Relaxed structures: Fm-3m Pt(111) on Fm-3m Cs2ZrCl6(111)

7 cells of Pt(111) on 1 of Cs2ZrCl6(111), with [3-1-2] along [10-1]; the film is strained by −0.9% and −0.9% in the plane and +1.4% along its normal. The learned potential PET-MAD placed the film on the substrate, for up to three pairs of terminations. DFT then relaxed up to 6 Å on each side of the interface, with the rest of the substrate held and the rest of the film rigid, and the same atoms of each slab alone.

The interface (Cl24Cs8Pt42Zr4), relaxed in r2SCAN+rVV10:
78
Lattice="7.2954 0 0 -3.6477 6.318 0 0 0 50.4" pbc="T T F"
Cl 1.757 1.02 7.544
Cl 5.531 1.021 7.546
Cl 3.645 4.29 7.54
Cs 0.005 4.214 7.594
Zr -0.002 0.004 8.936
Cl -0.002 2.005 10.403
Cl -1.916 5.317 10.398
Cl 1.91 5.316 10.398
Cs 3.65 2.111 10.503
Cs 0 0 13.486
Cl 3.648 0.086 13.546
Cl 1.898 3.116 13.546
Cl 5.397 3.116 13.546
Zr 3.648 2.106 14.975
Cl 1.898 1.096 16.404
Cl 5.397 1.096 16.404
Cl 3.648 4.127 16.404
Cs 0 4.212 16.464
Cs 3.648 2.106 19.443
Cl 0 2.192 19.503
Cl -1.75 5.222 19.503
Cl 1.75 5.222 19.503
Zr 0 4.212 20.932
Cs 0 0 22.421
Cl -1.75 3.202 22.36
Cl 1.75 3.202 22.36
Cl 0 6.232 22.36
Cs 0.062 4.222 25.408
Cl 1.786 1.034 25.458
Cl 5.617 0.991 25.466
Cl 3.736 4.326 25.457
Zr 0.073 0.007 26.935
Cs 3.721 2.114 28.153
Cl 0.024 2.03 28.347
Cl 1.991 5.265 28.337
Cl -1.788 5.35 28.328
Pt 4.294 0.608 31.409
Pt -0.394 1.516 31.363
Pt 2.211 2.413 31.409
Pt 4.818 3.317 31.406
Pt 0.126 4.218 31.411
Pt 2.723 5.117 31.369
Pt -1.955 6.019 31.367
Pt 0.159 0.039 33.681
Pt 2.764 0.937 33.712
Pt 5.375 1.844 33.71
Pt 0.675 2.744 33.714
Pt 3.284 3.651 33.71
Pt -1.403 4.557 33.713
Pt 1.206 5.45 33.715
Pt 5.905 0.354 35.982
Pt 1.209 1.256 35.982
Pt 3.818 2.161 35.985
Pt -0.875 3.065 35.991
Pt 1.734 3.963 35.992
Pt 4.339 4.873 35.981
Pt -0.348 5.772 35.992
Pt 4.341 0.656 38.255
Pt -0.348 1.558 38.255
Pt 2.257 2.461 38.255
Pt 4.863 3.363 38.255
Pt 0.173 4.266 38.255
Pt 2.778 5.168 38.255
Pt -1.912 6.071 38.255
Pt 0.174 0.053 40.537
Pt 2.779 0.955 40.537
Pt 5.385 1.858 40.537
Pt 0.695 2.76 40.537
Pt 3.301 3.663 40.537
Pt -1.389 4.566 40.537
Pt 1.216 5.468 40.537
Pt 5.903 0.353 42.858
Pt 1.213 1.256 42.858
Pt 3.819 2.158 42.858
Pt -0.871 3.061 42.858
Pt 1.734 3.963 42.858
Pt 4.34 4.866 42.858
Pt -0.35 5.769 42.858

The strained slab of Fm-3m Pt(111) alone (Pt42), relaxed in r2SCAN+rVV10:
42
Lattice="7.2954 0 0 -3.6477 6.318 0 0 0 25.6" pbc="T T F"
Pt 4.386 0.679 7.058
Pt -0.303 1.582 7.058
Pt 2.302 2.485 7.058
Pt 4.908 3.387 7.058
Pt 0.218 4.29 7.058
Pt 2.823 5.192 7.058
Pt -1.867 6.095 7.058
Pt 0.22 0.075 9.379
Pt 2.826 0.978 9.379
Pt 5.431 1.88 9.379
Pt 0.741 2.783 9.379
Pt 3.347 3.686 9.379
Pt -1.343 4.588 9.379
Pt 1.262 5.491 9.379
Pt 5.953 0.377 11.66
Pt 1.263 1.28 11.66
Pt 3.869 2.182 11.66
Pt -0.821 3.085 11.66
Pt 1.784 3.988 11.66
Pt 4.39 4.89 11.66
Pt -0.3 5.793 11.66
Pt 4.394 0.679 13.939
Pt -0.296 1.582 13.939
Pt 2.309 2.484 13.939
Pt 4.915 3.387 13.939
Pt 0.225 4.289 13.939
Pt 2.831 5.192 13.939
Pt -1.859 6.095 13.939
Pt 0.226 0.076 16.221
Pt 2.832 0.979 16.221
Pt 5.437 1.881 16.221
Pt 0.747 2.784 16.221
Pt 3.353 3.686 16.221
Pt -1.337 4.589 16.221
Pt 1.269 5.492 16.221
Pt 5.955 0.377 18.542
Pt 1.265 1.279 18.542
Pt 3.871 2.182 18.542
Pt -0.819 3.084 18.542
Pt 1.787 3.987 18.542
Pt 4.392 4.889 18.542
Pt -0.298 5.792 18.542
